Relaxed structures: Pca21 PtGeSe(010) on Fd-3m ZnGa2O4(100)

1 cell of PtGeSe(010) on 1 of ZnGa2O4(100), with [100] along [011]; the film is strained by −2.1% and −2.5% in the plane and +1.7% along its normal. The learned potential PET-MAD placed the film on the substrate, for up to three pairs of terminations. DFT then relaxed up to 6 Å on each side of the interface, with the rest of the substrate held and the rest of the film rigid, and the same atoms of each slab alone.

The interface (18 Ga, 16 Ge, 36 O, 16 Pt, 16 Se and 9 Zn atoms), relaxed in r2SCAN+rVV10:
111
Lattice="5.8848 0 0 0 5.8848 0 0 0 57.6" pbc="T T F"
O 1.43 2.676 7.105
O 4.224 3.878 7.125
Ga 5.842 3.439 7.468
Zn 2.922 2.997 8.161
O 0.058 4.543 9.214
O 5.827 1.24 9.263
O 2.95 1.308 9.387
Ga 4.431 5.833 9.412
Ga 1.42 0.058 9.466
O 2.896 4.616 9.469
Zn 0.006 2.873 10.392
O 1.605 0.027 11.399
Ga 2.963 1.48 11.424
Ga 2.927 4.418 11.442
O 4.272 5.873 11.371
O 1.61 2.937 11.521
O 4.279 2.945 11.518
Zn 5.872 0.001 12.507
O 2.942 1.605 13.419
O 2.942 4.279 13.419
Ga 1.471 2.942 13.514
Ga 4.414 2.942 13.514
O 0 1.605 13.609
O 0 4.279 13.609
Zn 2.942 0 14.554
O 1.337 2.942 15.499
O 4.548 2.942 15.499
Ga 0 1.471 15.594
Ga 0 4.414 15.594
O 1.337 0 15.689
O 4.548 0 15.689
Zn 2.942 2.942 16.635
O 0 1.337 17.58
O 0 4.548 17.58
Ga 1.471 0 17.675
Ga 4.414 0 17.675
O 2.942 1.337 17.77
O 2.942 4.548 17.77
Zn 0 2.942 18.715
O 1.605 0 19.661
O 4.279 0 19.661
Ga 2.942 1.471 19.756
Ga 2.942 4.414 19.756
O 1.605 2.942 19.851
O 4.279 2.942 19.851
Zn 0.002 0.012 20.777
O 2.945 1.607 21.749
O 2.951 4.275 21.744
Ga 4.411 2.923 21.829
Ga 1.478 2.959 21.839
O 0.023 1.62 21.903
O 5.868 4.272 21.879
Zn 3.052 5.88 22.873
O 1.286 2.988 23.826
Ga 5.816 4.45 23.813
Ga 0.036 1.467 23.869
O 4.556 2.928 23.857
O 4.675 0.051 23.955
O 1.36 5.83 23.998
Zn 2.983 2.873 25.141
Ga 2.027 5.748 25.792
O 3.317 4.545 26.028
O 1.86 1.621 26.094
Se 4.748 1.553 27.206
Se 0.423 4.472 27.238
Pt 1.182 2.193 28.121
Pt 4.01 5.158 28.106
Ge 3.426 2.879 28.783
Ge 1.791 5.837 28.869
Ge 0.435 2.886 30.307
Ge 4.74 5.845 30.306
Pt 4.107 2.187 31.04
Pt 1.062 5.12 31.061
Se 1.786 1.536 31.834
Se 3.388 4.475 31.823
Se 4.721 1.538 33.469
Se 0.45 4.476 33.475
Pt 1.147 2.183 34.259
Pt 4.011 5.121 34.257
Ge 3.365 2.884 34.985
Ge 1.792 5.834 34.992
Ge 0.424 2.885 36.496
Ge 4.735 5.836 36.492
Pt 4.089 2.186 37.223
Pt 1.069 5.12 37.228
Se 1.778 1.534 38.012
Se 3.391 4.478 38.01
Se 4.721 1.538 39.664
Se 0.45 4.476 39.67
Pt 1.147 2.183 40.454
Pt 4.011 5.121 40.452
Ge 3.365 2.884 41.18
Ge 1.792 5.834 41.187
Ge 0.424 2.885 42.691
Ge 4.735 5.836 42.686
Pt 4.089 2.186 43.417
Pt 1.069 5.12 43.422
Se 1.778 1.534 44.207
Se 3.391 4.478 44.204
Se 4.732 1.545 45.86
Se 0.433 4.487 45.863
Pt 1.144 2.212 46.65
Pt 4.02 5.152 46.649
Ge 3.364 2.929 47.342
Ge 1.8 5.874 47.344
Ge 0.445 2.919 48.951
Ge 4.721 5.861 48.951
Pt 4.04 2.248 49.536
Pt 1.127 5.19 49.538
Se 1.75 1.56 50.477
Se 3.414 4.501 50.477

The strained slab of Pca21 PtGeSe(010) alone (16 Ge, 16 Pt and 16 Se atoms), relaxed in r2SCAN+rVV10:
48
Lattice="5.8848 0 0 0 5.8848 0 0 0 38.4" pbc="T T F"
Se 4.728 1.493 7.544
Se 0.522 4.436 7.544
Pt 1.138 2.204 8.507
Pt 4.112 5.146 8.508
Ge 3.434 2.873 9.092
Ge 1.816 5.816 9.092
Ge 0.452 2.911 10.7
Ge 4.798 5.853 10.701
Pt 4.123 2.181 11.376
Pt 1.128 5.122 11.377
Se 1.826 1.522 12.171
Se 3.424 4.464 12.171
Se 4.764 1.51 13.829
Se 0.493 4.448 13.835
Pt 1.19 2.155 14.619
Pt 4.054 5.093 14.617
Ge 3.408 2.856 15.345
Ge 1.835 5.806 15.352
Ge 0.467 2.857 16.856
Ge 4.778 5.808 16.852
Pt 4.132 2.158 17.582
Pt 1.112 5.092 17.588
Se 1.821 1.505 18.372
Se 3.434 4.45 18.37
Se 4.764 1.51 20.023
Se 0.493 4.448 20.03
Pt 1.19 2.155 20.814
Pt 4.054 5.093 20.811
Ge 3.408 2.856 21.54
Ge 1.835 5.806 21.547
Ge 4.778 5.808 23.046
Ge 0.467 2.857 23.051
Pt 4.132 2.158 23.777
Pt 1.112 5.092 23.782
Se 1.821 1.505 24.567
Se 3.434 4.45 24.564
Se 4.775 1.517 26.22
Se 0.476 4.459 26.223
Pt 1.187 2.184 27.009
Pt 4.063 5.124 27.009
Ge 3.407 2.901 27.702
Ge 1.843 5.846 27.704
Ge 0.488 2.891 29.311
Ge 4.764 5.833 29.311
Pt 4.082 2.22 29.896
Pt 1.169 5.162 29.898
Se 1.793 1.532 30.837
Se 3.457 4.473 30.837

The interface (18 Ga, 16 Ge, 36 O, 16 Pt, 16 Se and 9 Zn atoms), relaxed in r2SCAN+rVV10:
111
Lattice="5.8848 0 0 0 5.8848 0 0 0 57.6" pbc="T T F"
O 1.332 3.342 7.022
O 4.409 5.254 7.41
Ga 5.814 4.226 7.493
Zn 2.412 2.984 8.489
Ga 4.343 5.882 9.211
O 5.83 1.241 9.339
O 2.846 1.336 9.428
O 0.041 4.487 9.426
O 2.821 4.586 9.565
Ga 1.335 0.024 9.655
Zn 5.871 2.815 10.492
O 4.246 0.009 11.371
O 1.597 0.03 11.533
Ga 2.969 1.47 11.523
Ga 2.954 4.426 11.523
O 1.618 2.926 11.607
O 4.271 2.94 11.607
Zn 5.804 0 12.568
O 2.942 1.605 13.502
O 2.942 4.279 13.502
Ga 1.471 2.942 13.597
Ga 4.414 2.942 13.597
O 0 1.605 13.692
O 0 4.279 13.692
Zn 2.942 0 14.638
O 1.337 2.942 15.583
O 4.548 2.942 15.583
Ga 0 1.471 15.678
Ga 0 4.414 15.678
O 1.337 0 15.773
O 4.548 0 15.773
Zn 2.942 2.942 16.718
O 0 1.337 17.663
O 0 4.548 17.663
Ga 1.471 0 17.759
Ga 4.414 0 17.759
O 2.942 1.337 17.853
O 2.942 4.548 17.853
Zn 0 2.942 18.799
O 1.605 0 19.744
O 4.279 0 19.744
Ga 2.942 1.471 19.839
Ga 2.942 4.414 19.839
O 1.605 2.942 19.934
O 4.279 2.942 19.934
Zn 0.002 5.873 20.86
O 2.952 1.609 21.827
O 2.944 4.278 21.832
Ga 1.478 2.926 21.923
Ga 4.411 2.962 21.913
O 5.868 1.613 21.962
O 0.023 4.265 21.986
Zn 3.051 0.005 22.957
Ga 5.816 1.435 23.897
O 1.286 2.897 23.91
O 4.556 2.956 23.94
Ga 0.035 4.418 23.953
O 4.675 5.833 24.039
O 1.36 0.055 24.081
Zn 2.982 3.013 25.225
Ga 2.024 0.137 25.875
O 3.315 1.34 26.111
O 1.855 4.264 26.175
Se 0.42 1.413 27.32
Se 4.744 4.332 27.288
Pt 4.006 0.727 28.188
Pt 1.178 3.692 28.203
Ge 3.422 3.006 28.865
Ge 1.787 0.049 28.951
Ge 4.736 0.041 30.388
Ge 0.431 3 30.389
Pt 1.058 0.766 31.143
Pt 4.103 3.698 31.122
Se 3.384 1.41 31.905
Se 1.782 4.35 31.915
Se 4.716 4.348 33.55
Se 0.446 1.409 33.556
Pt 4.006 0.765 34.338
Pt 1.143 3.702 34.34
Ge 1.788 0.051 35.073
Ge 3.361 3.002 35.066
Ge 4.731 0.05 36.573
Ge 0.419 3 36.577
Pt 1.065 0.765 37.309
Pt 4.085 3.7 37.304
Se 3.387 1.407 38.091
Se 1.774 4.352 38.093
Se 4.716 4.348 39.745
Se 0.446 1.409 39.751
Pt 4.006 0.765 40.532
Pt 1.143 3.702 40.535
Ge 1.788 0.051 41.268
Ge 3.361 3.002 41.261
Ge 4.731 0.05 42.767
Ge 0.419 3 42.772
Pt 1.065 0.765 43.503
Pt 4.085 3.7 43.498
Se 3.387 1.407 44.285
Se 1.774 4.352 44.288
Se 0.429 1.398 45.944
Se 4.728 4.341 45.941
Pt 4.016 0.733 46.73
Pt 1.14 3.673 46.731
Ge 1.796 0.011 47.425
Ge 3.359 2.957 47.423
Ge 4.716 0.025 49.032
Ge 0.441 2.966 49.032
Pt 1.122 0.695 49.619
Pt 4.035 3.638 49.617
Se 3.409 1.385 50.558
Se 1.745 4.325 50.558
